Relaxed point defects in La2Si2O7 (P-1)

Each is one defect in a periodic cell, named by the atoms that it adds and removes. Nearby atoms may have rearranged, and its site needn't be the most stable one. Unless it was free, the lattice is the bulk crystal's, which may come from another functional.

O in place of one La atom (La15O57Si16, charge +1, atomic moments summing to 1.8 μB), loosely relaxed in r2SCAN:
88
Lattice="6.691 -6.8692 0.002 6.9499 6.8785 -0.0353 0.4012 1.5871 12.4097" pbc="T T T"
O 4.758 0.693 0.108
O 11.809 0.783 0.23
O 2.513 2.359 0.337
O 9.564 2.3 0.489
O 6.807 -2.221 0.576
O 6.93 4.69 0.559
Si 8.115 5.707 1.049
Si 7.947 -1.152 1.079
Si 3.909 1.628 1.13
Si 10.851 1.707 1.242
La 4.648 -1.56 1.654
La 11.457 -1.563 1.675
O 0.527 0.135 1.788
O 7.235 0.089 1.812
O 4.768 2.812 1.793
La 7.491 2.522 1.891
O 4.832 -4.059 2.017
O 8.936 -2.019 2.072
O 9.066 4.84 2.068
La 7.287 -4.263 2.173
O 3.409 0.645 2.288
O 10.43 0.615 2.358
O 6.43 4.461 3.547
O 6.359 -2.38 3.587
O 8.965 2.905 4.145
O 8.826 -3.967 4.185
O 4.176 -1.127 4.206
O 6.757 1.491 4.242
O 6.646 -5.407 4.303
O 10.965 -1.154 4.261
La 8.549 -1.459 4.443
La 8.654 5.391 4.378
La 4.376 1.481 4.456
La 11.183 1.489 4.48
Si 5.346 -2.067 4.83
Si 5.464 4.769 4.829
Si 8.03 1.964 5.1
Si 7.924 -4.928 5.158
O 2.203 0.691 5.543
O 8.995 0.713 5.537
O 4.789 -3.348 5.618
O 4.914 3.486 5.618
O 6.317 -1.194 5.865
O 6.433 5.665 5.85
O 7.501 -4.088 6.506
O 7.636 2.786 6.486
O 9.16 4.952 6.695
O 9.082 -1.955 6.784
O 4.892 0.829 6.802
O 11.73 0.849 6.808
Si 6.011 6.472 7.24
Si 5.871 -0.397 7.255
Si 8.62 3.669 7.507
Si 8.499 -3.237 7.584
La 5.35 -3.854 7.982
La 2.726 0.103 7.951
La 9.564 0.11 7.962
O 2.967 2.59 8.003
O 7.151 0.119 8.075
O 9.838 2.75 8.064
La 5.338 3.012 8.074
O 7.286 6.988 8.061
O 4.972 -1.387 8.19
O 5.099 5.52 8.19
O 7.439 -2.851 8.728
O 7.698 3.997 8.8
O 4.025 0.982 9.955
O 10.623 1.188 10.014
O 9.078 -0.85 10.239
La 6.685 -1 10.328
O 5.319 3.7 10.302
O 9.314 5.824 10.292
O 5.278 -3.236 10.429
La 6.694 5.841 10.397
O 6.793 1.44 10.549
O 13.68 1.321 10.598
La 9.48 3.275 10.644
Si 3.366 -0.022 11.09
Si 10.112 0.062 11.076
Si 6.136 -4.283 11.302
Si 6.16 2.734 11.268
O 8.879 -3.563 11.677
O 4.664 -0.697 11.765
O 11.368 -0.632 11.802
O 7.38 3.661 11.85
O 7.502 -3.261 11.936
O 9.294 0.954 12.222
O 2.586 0.797 12.262

O in place of one La atom (La15O57Si16, charge -1), loosely relaxed in r2SCAN:
88
Lattice="6.691 -6.8692 0.002 6.9499 6.8785 -0.0353 0.4012 1.5871 12.4097" pbc="T T T"
O 11.519 0.678 0.1
O 8.986 -0.973 0.159
O 4.685 0.737 0.159
O 9.367 2.237 0.445
O 2.568 2.262 0.585
O 6.9 4.633 0.595
O 6.773 -2.277 0.691
Si 8.044 5.69 1.071
Si 10.668 1.637 1.165
Si 7.825 -1.206 1.289
Si 3.897 1.681 1.283
La 4.616 -1.59 1.748
La 11.495 -1.502 1.711
La 7.141 -4.429 1.847
O 0.334 0.042 1.801
O 7.107 0.093 1.816
O 4.7 -4.155 1.894
La 7.456 2.536 1.929
O 4.897 2.763 1.99
O 9.08 4.898 2.05
O 8.933 -2.159 2.329
O 10.275 0.577 2.307
O 3.533 0.589 2.427
O 6.169 -2.478 3.442
O 6.63 4.469 3.591
O 8.852 -2.402 3.747
O 8.932 -3.898 3.865
O 11.313 -0.921 4.124
O 9.062 2.994 4.112
O 6.731 -5.323 4.246
O 6.902 1.563 4.238
O 4.214 -1.088 4.335
La 4.607 1.449 4.41
La 11.181 1.477 4.381
La 8.755 5.471 4.368
Si 5.449 -2.063 4.821
Si 5.582 4.862 4.777
Si 7.978 -4.759 5.049
Si 8.171 2.033 5.095
O 2.337 0.94 5.434
O 4.893 3.581 5.47
O 4.853 -3.334 5.628
O 9.184 0.915 5.651
O 6.35 -1.178 5.893
O 6.509 5.616 5.961
O 7.669 -3.832 6.345
O 7.65 2.891 6.431
O 9.221 4.997 6.711
O 11.87 0.937 6.784
O 5.066 0.958 6.851
O 9.496 -1.973 7.111
Si 5.996 -0.337 7.257
Si 6.157 6.597 7.26
Si 8.625 3.721 7.494
Si 8.594 -3.182 7.576
La 5.326 3.296 7.831
La 5.344 -3.73 7.901
La 2.883 0.128 7.935
La 9.636 0.159 7.868
O 7.481 7.13 7.974
O 7.277 0.07 8.133
O 2.949 2.576 8.144
O 9.826 2.806 8.096
O 5.048 -1.268 8.226
O 5.281 5.727 8.328
O 7.618 4.01 8.741
O 7.525 -2.936 8.78
O 3.675 0.958 10.027
O 10.204 0.983 10.123
O 5.073 3.476 10.219
O 4.912 -3.335 10.257
O 9.253 5.671 10.372
La 6.718 5.892 10.444
La 6.573 -0.98 10.45
O 13.527 1.413 10.52
O 9.055 -1.287 10.578
La 9.306 3.148 10.61
O 6.832 1.392 10.725
La 2.562 3.086 10.719
Si 3.273 -0.131 11.146
Si 5.9 -4.189 11.235
Si 10.037 -0.178 11.242
Si 6.059 2.69 11.27
O 7.069 -3.17 11.76
O 11.443 -0.722 11.804
O 7.193 3.765 11.752
O 4.577 -0.71 11.88
O 2.398 0.837 12.198

O in place of one La atom (La15O57Si16, charge -3), loosely relaxed in r2SCAN:
88
Lattice="6.691 -6.8692 0.002 6.9499 6.8785 -0.0353 0.4012 1.5871 12.4097" pbc="T T T"
O 4.93 0.66 0.205
O 11.691 0.823 0.201
O 6.752 -1.9 0.434
O 2.825 2.226 0.398
O 9.443 2.204 0.489
O 6.919 4.768 0.467
Si 7.995 -1.067 1.038
Si 8.071 5.771 1.039
Si 4.008 1.613 1.245
Si 10.762 1.692 1.268
O 0.689 0.412 1.573
La 4.756 -1.685 1.731
La 11.463 -1.608 1.698
O 7.441 0.205 1.859
La 7.491 2.566 1.92
O 9.04 -1.885 1.979
O 4.973 2.721 1.98
O 9.082 4.915 1.993
O 4.54 -4.023 2.144
O 3.677 0.528 2.401
O 10.426 0.549 2.373
O 6.911 6.377 2.516
O 6.307 -2.213 3.65
O 6.458 4.276 3.709
O 8.979 2.982 4.105
La 8.523 -1.427 4.254
O 11.004 -1.216 4.286
O 6.836 1.426 4.309
La 11.401 1.512 4.339
La 8.605 5.547 4.282
O 9.013 -3.824 4.355
O 4.102 -1.092 4.426
La 4.434 1.52 4.448
O 6.724 -5.433 4.475
Si 5.331 -2.015 4.918
Si 5.484 4.733 4.914
Si 8.025 -4.833 5.136
Si 8.134 1.987 5.067
O 9.129 0.762 5.488
O 2.311 0.776 5.563
O 4.834 -3.344 5.674
O 4.954 3.499 5.791
O 6.449 5.686 5.892
O 6.33 -1.183 5.964
O 7.706 2.781 6.469
O 7.577 -4.075 6.56
O 9.053 -1.859 6.72
O 9.147 5.013 6.676
O 11.764 0.879 6.839
O 4.934 0.881 6.87
Si 5.899 -0.36 7.319
Si 6.034 6.502 7.272
Si 8.525 -3.131 7.543
Si 8.639 3.722 7.475
La 2.752 0.141 7.907
La 9.578 0.143 7.851
La 5.353 -3.84 8.008
O 9.847 2.813 8.049
O 7.178 0.184 8.113
O 3.025 2.818 8.145
La 5.486 2.983 8.099
O 7.317 7.018 8.088
O 4.969 -1.313 8.25
O 5.131 5.546 8.226
O 7.662 4.029 8.739
O 7.495 -2.797 8.752
O 3.729 1.028 9.94
O 10.487 1.056 9.876
O 4.86 -3.303 10.305
O 9.139 -1.096 10.347
O 9.264 5.764 10.303
O 6.834 1.619 10.435
O 5.109 3.651 10.361
La 6.714 5.977 10.444
La 6.609 -0.868 10.491
O 13.556 1.541 10.505
La 9.379 3.192 10.632
La 2.545 3.238 10.765
Si 10.116 -0.002 11.045
Si 3.303 -0.046 11.081
Si 5.956 -4.059 11.271
Si 6.142 2.786 11.29
O 7.105 -2.964 11.567
O 4.573 -0.681 11.823
O 11.428 -0.57 11.769
O 7.292 3.84 11.78
O 2.446 0.889 12.139
O 9.306 0.977 12.115

O in place of one La atom (La15O57Si16, charge -5), loosely relaxed in r2SCAN:
88
Lattice="6.691 -6.8692 0.002 6.9499 6.8785 -0.0353 0.4012 1.5871 12.4097" pbc="T T T"
O 4.743 0.676 0.089
O 11.692 0.719 0.139
O 6.737 -2.013 0.459
O 2.733 2.236 0.506
O 9.571 2.276 0.457
O 6.915 4.965 0.627
Si 7.892 -0.959 0.951
O 5.447 2.85 1.118
Si 1.186 -0.984 1.187
Si 10.874 1.675 1.213
Si 4.114 1.915 1.366
O 7.237 0.332 1.591
La 4.697 -1.506 1.714
O 8.87 -1.859 1.842
La 11.237 -1.792 1.886
La 7.567 2.624 1.866
O 4.875 -4.118 1.967
O 0.811 0.316 2.031
La 7.674 -3.997 2.121
O 9.103 4.913 2.054
O 10.409 0.602 2.325
O 4.022 0.612 2.392
O 3.694 3.001 2.669
O 6.199 -2.343 3.479
O 6.457 4.468 3.684
O 8.921 2.978 4.144
O 8.539 -4.127 4.31
O 6.681 1.586 4.271
O 4.052 -1.189 4.358
O 11.103 -1.01 4.369
La 11.119 1.395 4.428
La 8.612 5.486 4.368
La 4.217 1.6 4.508
O 6.501 -5.783 4.659
Si 5.352 -2.068 4.821
Si 5.469 4.817 4.942
Si 7.994 1.995 5.076
Si 7.756 -5.062 5.319
O 4.879 -3.406 5.619
O 9.026 0.873 5.605
O 2.182 0.664 5.726
O 4.873 3.549 5.734
O 6.206 -1.189 5.923
O 6.475 5.557 6.057
O 7.588 2.834 6.481
O 7.455 -4.223 6.717
O 9.168 4.971 6.699
O 9.027 -1.981 6.893
O 11.736 0.814 6.905
O 4.867 0.878 6.946
Si 5.823 -0.405 7.287
Si 5.999 6.444 7.368
Si 8.594 3.699 7.479
Si 8.454 -3.239 7.638
La 9.494 0.023 7.772
La 5.289 -3.875 7.987
La 2.703 0.087 8.018
O 9.811 2.794 8.033
O 7.115 0.068 8.113
La 5.437 3.014 8.05
O 2.961 2.686 8.2
O 7.274 6.941 8.202
O 4.906 -1.359 8.254
O 5.069 5.502 8.304
O 7.654 4.017 8.76
O 7.454 -2.914 8.881
O 10.463 1.053 9.825
O 3.669 1.02 10.004
O 5.004 -3.291 10.322
O 5.112 3.691 10.335
O 9.092 -1.108 10.36
O 6.635 1.503 10.376
O 9.223 5.776 10.426
La 6.563 -0.948 10.45
O 13.662 1.494 10.545
La 9.447 3.215 10.611
La 6.656 5.924 10.606
La 2.643 3.188 10.796
Si 10.056 0.032 11.008
Si 3.286 -0.034 11.166
Si 6.046 -4.118 11.294
Si 6.091 2.732 11.27
O 7.385 3.707 11.593
O 7.183 -3.052 11.767
O 4.574 -0.696 11.832
O 11.329 -0.513 11.8
O 9.169 1.042 11.992
O 2.506 0.947 12.249

O in place of one La atom (La15O57Si16, charge -2, atomic moments summing to 0.9 μB), loosely relaxed in r2SCAN:
88
Lattice="6.691 -6.8692 0.002 6.9499 6.8785 -0.0353 0.4012 1.5871 12.4097" pbc="T T T"
O 11.541 0.698 0.118
O 4.688 0.75 0.124
O 9.395 2.253 0.479
O 6.751 -2.206 0.595
O 2.57 2.243 0.611
O 6.896 4.671 0.624
Si 7.774 -1.038 1.02
Si 8.052 5.724 1.104
Si 10.703 1.649 1.193
Si 3.919 1.67 1.275
O 7.081 0.196 1.696
La 4.624 -1.607 1.761
La 11.511 -1.511 1.796
O 0.372 0.093 1.829
O 4.731 -4.152 1.943
O 8.939 -1.947 1.949
La 7.256 -4.352 2.021
La 7.452 2.572 1.958
O 4.9 2.772 1.973
O 9.075 4.902 2.075
O 10.302 0.566 2.313
O 3.62 0.534 2.391
O 9.147 -1.819 3.297
O 6.225 -2.479 3.468
O 6.598 4.484 3.616
O 8.917 -4.228 3.923
O 9.008 2.959 4.115
O 11.361 -0.864 4.242
O 6.817 1.567 4.246
O 6.671 -5.448 4.349
O 4.233 -1.116 4.335
La 4.439 1.488 4.431
La 11.185 1.49 4.404
La 8.762 5.426 4.422
Si 5.478 -2.069 4.835
Si 5.597 4.867 4.847
Si 8.005 -4.913 5.067
Si 8.111 1.991 5.092
O 4.902 3.59 5.531
O 4.862 -3.336 5.642
O 2.26 0.721 5.613
O 9.137 0.876 5.629
O 6.368 -1.202 5.92
O 6.559 5.579 6.022
O 7.651 -3.982 6.393
O 7.637 2.847 6.454
O 9.226 4.944 6.742
O 11.871 0.892 6.816
O 5.037 0.926 6.858
O 9.419 -2.013 7.062
Si 5.973 -0.36 7.266
Si 6.147 6.55 7.307
Si 8.62 3.672 7.514
Si 8.571 -3.248 7.561
La 9.615 0.092 7.827
La 5.348 -3.783 7.916
La 5.346 3.224 7.87
La 2.852 0.086 7.968
O 7.249 0.061 8.146
O 9.825 2.764 8.102
O 7.433 7.059 8.105
O 5.035 -1.297 8.239
O 2.959 2.559 8.168
O 5.245 5.652 8.325
O 7.517 -2.97 8.783
O 7.627 3.973 8.769
O 3.661 0.963 10.049
O 10.388 0.972 9.978
O 5.055 3.555 10.241
O 4.941 -3.329 10.276
La 6.562 -0.983 10.444
O 9.235 5.669 10.41
O 9.089 -1.243 10.499
La 6.69 5.909 10.472
O 6.759 1.424 10.629
O 13.58 1.429 10.582
La 9.347 3.125 10.628
La 2.553 3.105 10.733
Si 10.059 -0.106 11.136
Si 3.263 -0.126 11.169
Si 6.051 2.722 11.245
Si 5.935 -4.165 11.272
O 7.207 3.774 11.73
O 7.093 -3.128 11.774
O 4.569 -0.717 11.887
O 11.38 -0.635 11.884
O 2.41 0.845 12.23
O 9.2 0.879 12.197

O in place of one La atom (La15O57Si16, charge -4, atomic moments summing to 0.9 μB), relaxed in r2SCAN:
88
Lattice="6.691 -6.8692 0.002 6.9499 6.8785 -0.0353 0.4012 1.5871 12.4097" pbc="T T T"
O 4.685 0.692 0.093
O 11.642 0.698 0.147
O 9.524 2.293 0.442
O 6.711 -2.048 0.506
O 2.66 2.235 0.573
O 6.888 4.875 0.618
Si 7.885 -1.012 1.012
Si 8.081 5.844 1.133
Si 10.814 1.676 1.195
O 5.36 2.794 1.238
Si 4.041 1.799 1.321
O 7.217 0.288 1.638
La 4.663 -1.542 1.734
La 11.243 -1.666 1.839
O 4.834 -4.124 1.939
O 8.87 -1.947 1.868
La 7.594 2.598 1.924
O 0.674 0.26 1.979
La 7.456 -4.091 2.059
O 9.08 4.913 2.056
O 10.332 0.633 2.324
O 3.876 0.582 2.405
O 3.968 3.05 2.708
O 6.171 -2.419 3.512
O 6.51 4.467 3.665
O 8.714 -4.194 4.111
O 8.95 2.994 4.143
O 11.153 -0.99 4.3
O 6.747 1.571 4.279
O 4.095 -1.156 4.373
La 11.149 1.422 4.425
La 8.623 5.508 4.372
O 6.56 -5.619 4.547
La 4.344 1.5 4.541
Si 5.357 -2.082 4.858
Si 5.492 4.819 4.894
Si 8.047 2.012 5.096
Si 7.864 -4.982 5.207
O 9.08 0.898 5.627
O 4.827 -3.386 5.665
O 2.206 0.707 5.709
O 4.895 3.554 5.693
O 6.235 -1.202 5.946
O 6.479 5.595 6.016
O 7.61 2.848 6.488
O 7.525 -4.077 6.556
O 9.167 4.989 6.707
O 11.759 0.847 6.872
O 4.921 0.887 6.948
O 9.169 -1.957 6.966
Si 5.866 -0.401 7.311
Si 6.04 6.491 7.332
Si 8.604 3.717 7.497
Si 8.496 -3.223 7.61
La 9.525 0.074 7.804
La 5.318 -3.853 7.977
La 2.737 0.097 8.017
La 5.417 3.085 8.012
O 7.156 0.066 8.141
O 9.817 2.82 8.076
O 7.313 7.027 8.145
O 2.954 2.646 8.183
O 4.941 -1.342 8.28
O 5.144 5.56 8.315
O 7.467 -2.94 8.846
O 7.64 4.031 8.767
O 10.424 1.035 9.874
O 3.664 1.017 10.027
O 4.965 -3.303 10.324
O 5.067 3.662 10.316
O 9.068 -1.145 10.413
O 6.668 1.501 10.446
O 9.211 5.759 10.409
La 6.546 -0.944 10.471
O 13.627 1.486 10.548
La 6.65 5.943 10.547
La 9.382 3.188 10.616
La 2.602 3.172 10.787
Si 10.035 -0.003 11.053
Si 3.261 -0.052 11.169
Si 5.997 -4.131 11.295
Si 6.057 2.74 11.266
O 7.293 3.753 11.663
O 7.14 -3.073 11.785
O 11.332 -0.553 11.808
O 4.55 -0.695 11.859
O 9.167 1.005 12.057
O 2.451 0.925 12.239

O in place of one Si atom (La16O57Si15, charge +2), loosely relaxed in r2SCAN:
88
Lattice="6.691 -6.8692 0.002 6.9499 6.8785 -0.0353 0.4012 1.5871 12.4097" pbc="T T T"
O 4.801 0.695 0.23
O 11.602 0.703 0.192
O 6.734 -2.112 0.588
O 2.673 2.268 0.592
O 9.491 2.287 0.592
O 6.846 4.733 0.576
Si 7.914 -1.106 1.108
Si 8.03 5.708 1.064
Si 3.964 1.637 1.313
Si 10.785 1.643 1.296
La 4.587 -1.603 1.724
La 11.371 -1.64 1.697
La 7.352 -4.175 1.822
O 0.231 0.151 1.785
O 7.293 0.107 1.947
La 7.486 2.539 1.913
O 4.837 -4.163 2.052
O 8.879 -2.035 2.08
O 4.939 2.717 2.051
O 9.004 4.955 2.09
O 10.389 0.559 2.446
O 3.562 0.564 2.461
O 0.328 0.491 3.218
O 6.414 -2.457 3.629
O 6.505 4.429 3.587
O 9.133 2.96 4.09
O 8.944 -4.07 4.247
O 4.182 -1.25 4.283
O 10.959 -1.251 4.255
La 8.453 -1.164 4.324
O 7.025 1.373 4.334
La 8.677 5.368 4.425
La 4.683 1.38 4.453
La 11.39 1.385 4.452
Si 5.496 4.73 4.836
Si 5.393 -2.166 4.871
O 1.507 1.939 4.956
Si 8.267 2.042 5.107
O 2.277 0.893 5.412
O 4.904 -3.485 5.638
O 9.255 0.823 5.566
O 5.032 3.42 5.643
O 6.432 5.713 5.832
O 6.288 -1.192 5.884
O 7.807 2.927 6.419
O 9.004 -1.897 6.601
O 7.545 -4.204 6.787
O 4.849 0.807 6.844
O 11.767 0.841 6.844
O 9.242 5.101 6.787
Si 5.872 -0.401 7.289
Si 6.006 6.437 7.272
Si 8.577 -3.15 7.51
Si 8.722 3.773 7.542
La 9.565 0.123 7.938
O 7.162 0.229 8.017
La 2.655 0.282 8.017
La 5.398 -3.899 8.074
O 9.905 2.822 8.093
O 3.137 2.884 8.127
La 5.558 2.941 8.059
O 7.275 6.916 8.127
O 5.087 5.459 8.182
O 5.057 -1.369 8.295
O 7.646 -2.788 8.817
O 7.702 4 8.79
O 3.607 1.101 10.022
O 10.452 1.075 9.969
O 4.986 -3.222 10.388
O 9.063 -1.074 10.417
La 6.505 -0.918 10.446
O 5.13 3.639 10.369
O 9.19 5.806 10.399
La 6.651 5.917 10.429
O 6.711 1.48 10.527
O 13.547 1.511 10.493
La 2.642 3.304 10.68
La 9.441 3.257 10.68
Si 10.059 0.008 11.121
Si 3.215 0.01 11.155
Si 5.975 -4.13 11.331
Si 6.115 2.734 11.322
O 11.348 -0.635 11.834
O 7.3 3.74 11.837
O 7.153 -3.109 11.851
O 4.509 -0.6 11.881
O 9.247 0.946 12.238
O 2.37 0.965 12.253

O in place of one Si atom (La16O57Si15, charge -2), loosely relaxed in r2SCAN:
88
Lattice="6.691 -6.8692 0.002 6.9499 6.8785 -0.0353 0.4012 1.5871 12.4097" pbc="T T T"
O 4.801 0.739 0.205
O 11.622 0.824 0.225
O 2.663 2.309 0.516
O 6.819 -2.102 0.58
O 9.469 2.388 0.606
O 6.964 4.689 0.644
Si 7.954 -1.01 1.088
Si 8.1 5.776 1.087
Si 3.952 1.714 1.259
Si 10.777 1.77 1.294
La 4.7 -1.502 1.689
La 11.445 -1.457 1.691
O 0.442 0.187 1.76
La 7.335 -4.271 1.873
La 7.438 2.555 1.922
O 4.81 -4.023 2.033
O 7.149 0.067 2.017
O 4.92 2.82 1.959
O 8.974 -1.905 2.053
O 9.105 4.979 2.113
O 3.587 0.636 2.411
O 10.408 0.674 2.44
O 6.385 -2.429 3.642
O 6.513 4.472 3.583
O 8.885 -3.988 4.111
O 6.669 -5.446 4.205
O 9.011 2.908 4.19
O 4.198 -1.165 4.277
O 11.011 -1.167 4.267
O 6.789 1.495 4.33
La 8.523 -1.417 4.355
La 8.72 5.355 4.417
La 4.416 1.488 4.472
La 11.252 1.471 4.492
Si 5.52 4.771 4.836
Si 5.373 -2.11 4.869
Si 7.953 -4.963 5.027
Si 8.093 1.949 5.14
O 2.225 0.667 5.499
O 9.051 0.696 5.549
O 4.794 -3.375 5.669
O 4.983 3.5 5.653
O 6.503 5.681 5.837
O 6.311 -1.201 5.897
O 7.504 -4.176 6.396
O 7.686 2.772 6.521
O 8.949 -1.981 6.685
O 4.869 0.823 6.823
O 11.753 0.8 6.824
O 9.238 4.871 6.82
Si 6.033 6.429 7.246
Si 5.866 -0.397 7.276
Si 8.425 -3.287 7.46
Si 8.637 3.605 7.614
La 2.747 0.08 7.986
O 2.971 2.706 8.036
La 5.271 -3.927 8.062
La 9.541 -0.091 8.08
O 7.12 0.191 8.068
La 5.459 2.939 8.07
O 5.136 5.396 8.105
O 7.293 6.952 8.094
O 4.971 -1.36 8.224
O 9.767 2.605 8.218
O 7.355 -3.114 8.662
O 7.614 3.95 8.816
O 8.815 -1.389 9.866
O 10.817 0.923 9.974
O 3.691 1.073 9.963
O 4.934 -3.343 10.347
O 9.279 5.788 10.339
La 6.648 -0.9 10.428
O 5.082 3.674 10.362
La 6.775 5.937 10.443
O 6.721 1.556 10.49
O 13.696 1.522 10.619
La 2.523 3.328 10.607
O 10.896 -0.356 10.686
La 9.413 2.934 10.843
Si 3.309 -0.015 11.115
Si 5.991 -4.115 11.328
Si 6.091 2.786 11.294
O 7.117 -3.018 11.796
O 4.61 -0.608 11.849
O 11.726 -0.289 11.848
O 7.266 3.783 11.829
O 2.483 0.897 12.228
O 9.174 1.25 12.312

O in place of one Si atom (La16O57Si15, charge -4), loosely relaxed in r2SCAN:
88
Lattice="6.691 -6.8692 0.002 6.9499 6.8785 -0.0353 0.4012 1.5871 12.4097" pbc="T T T"
O 4.86 0.692 0.144
O 11.675 0.761 0.202
O 2.765 2.294 0.503
O 9.507 2.312 0.492
O 6.805 -2.054 0.613
O 6.922 4.82 0.612
Si 8.164 5.798 1.008
Si 7.955 -1.001 1.118
Si 4.061 1.684 1.231
Si 10.798 1.716 1.248
O 0.775 0.329 1.597
O 7.259 0.3 1.719
La 4.653 -1.584 1.751
La 11.445 -1.524 1.842
O 5.049 2.803 1.847
O 4.791 -4.062 2.007
La 7.514 2.631 2.03
La 7.517 -4.259 2.059
O 8.951 -1.825 2.097
O 9.077 4.949 2.063
O 10.358 0.624 2.35
O 3.697 0.585 2.355
O 6.376 -2.411 3.625
O 12.977 0.056 3.682
O 6.4 4.366 3.694
O 9.192 -3.911 3.779
O 6.725 -5.553 4.029
O 8.975 2.827 4.102
O 4.151 -1.221 4.195
O 6.733 1.492 4.307
La 8.488 5.917 4.332
O 10.897 -1.244 4.381
La 11.241 1.423 4.44
La 4.255 1.53 4.506
La 8.6 -1.951 4.65
Si 5.337 -2.092 4.846
Si 5.455 4.764 4.946
Si 8.069 1.899 5.082
O 4.809 -3.378 5.648
O 2.515 0.592 5.641
O 9.018 0.654 5.56
O 4.873 3.519 5.788
O 6.267 -1.167 5.888
O 6.411 5.586 6.045
O 7.693 2.709 6.509
O 7.479 -3.757 6.621
O 9.097 4.976 6.637
O 5.01 0.91 6.948
O 11.756 0.85 6.86
O 9.213 -1.865 7.016
Si 5.908 -0.394 7.302
Si 6.02 6.495 7.364
Si 8.636 3.696 7.464
Si 8.509 -3.155 7.685
La 2.739 0.152 7.802
La 5.47 -3.828 7.933
La 9.571 0.205 7.938
O 7.208 0.039 8.141
O 9.866 2.825 8.076
La 5.466 3.016 8.054
O 5.009 -1.387 8.22
O 3.003 2.733 8.222
O 7.291 7.059 8.161
O 5.136 5.598 8.385
O 7.662 4.005 8.744
O 7.62 -2.855 9.038
O 3.794 0.977 9.927
O 10.504 1.073 9.986
O 5.022 -3.316 10.331
O 5.114 3.621 10.349
O 9.302 5.704 10.339
O 9.168 -1.104 10.469
La 6.664 -0.946 10.495
O 6.861 1.555 10.488
La 6.72 5.972 10.513
O 13.727 1.517 10.646
La 9.45 3.223 10.648
La 2.598 3.133 10.748
Si 3.385 -0.109 11.043
Si 10.129 0.008 11.153
Si 6.045 -4.095 11.341
Si 6.171 2.771 11.271
O 7.308 3.847 11.736
O 7.172 -3.017 11.824
O 4.653 -0.722 11.812
O 11.444 -0.545 11.884
O 2.563 0.824 12.131
O 9.279 0.986 12.191

O in place of one Si atom (La16O57Si15, charge -6), loosely relaxed in r2SCAN:
88
Lattice="6.691 -6.8692 0.002 6.9499 6.8785 -0.0353 0.4012 1.5871 12.4097" pbc="T T T"
O 4.732 0.575 0.116
O 11.628 0.654 0.223
O 9.419 2.073 0.531
O 2.65 2.204 0.506
O 6.9 4.664 0.547
O 6.681 -2.107 0.578
Si 8.105 5.653 1.008
Si 7.864 -1.1 1.07
Si 3.955 1.589 1.201
Si 10.737 1.557 1.299
La 11.389 -1.731 1.748
O 0.628 0.103 1.726
O 7.235 0.214 1.717
O 5.036 2.665 1.718
La 4.566 -1.625 1.819
O 4.651 -4.126 2.002
O 8.865 -1.941 2.013
La 7.49 2.568 1.996
O 9.066 4.82 2.01
La 7.266 -4.371 2.113
O 10.438 0.44 2.431
O 3.579 0.555 2.372
O 6.322 -2.413 3.613
O 6.405 4.867 3.638
O 8.72 -4.19 3.772
O 4.115 4.177 3.786
O 6.337 -5.761 3.919
O 8.953 2.71 4.012
O 4.198 -1.104 4.222
La 1.299 -0.504 4.206
O 6.602 1.675 4.21
La 8.699 -1.948 4.482
La 11.219 1.49 4.506
La 4.157 1.778 4.472
Si 5.333 -2.031 4.862
Si 5.278 4.871 4.891
Si 7.959 1.934 5.029
O 10.896 -0.769 5.195
O 8.741 0.609 5.533
O 4.767 -3.3 5.668
O 2.525 0.704 5.696
O 6.329 -1.211 5.925
O 5.07 3.6 5.925
O 6.546 5.706 5.968
O 7.676 2.787 6.436
O 7.357 -4.07 6.77
O 9.218 4.949 6.767
O 9.024 -2.038 6.911
O 5.086 0.902 6.91
O 11.902 0.94 7.014
Si 5.999 -0.375 7.31
Si 6.122 6.484 7.33
Si 8.643 3.653 7.461
Si 8.406 -3.305 7.687
La 9.675 0.037 7.696
La 2.781 0.105 7.784
La 5.371 -3.78 7.956
O 9.817 2.68 8.029
La 5.48 2.995 8.039
O 7.302 0.037 8.153
O 5.082 -1.316 8.283
O 2.978 2.702 8.254
O 5.163 5.545 8.28
O 7.379 6.88 8.259
O 7.672 3.892 8.772
O 7.545 -2.914 9.044
O 10.344 0.921 9.896
O 3.707 0.9 9.961
O 11.839 3.473 10.33
O 5.056 3.583 10.364
O 9.255 5.581 10.414
La 6.712 5.869 10.446
O 9.085 -1.286 10.514
La 6.6 -1 10.492
O 6.746 1.462 10.491
O 13.6 1.423 10.626
La 9.346 3.066 10.616
La 2.522 3.055 10.73
Si 3.31 -0.188 11.076
Si 10.042 -0.125 11.087
Si 5.946 -4.186 11.338
Si 6.075 2.685 11.275
O 7.249 3.712 11.744
O 7.077 -3.118 11.809
O 11.39 -0.637 11.786
O 4.578 -0.779 11.85
O 2.456 0.777 12.131
O 9.194 0.861 12.134
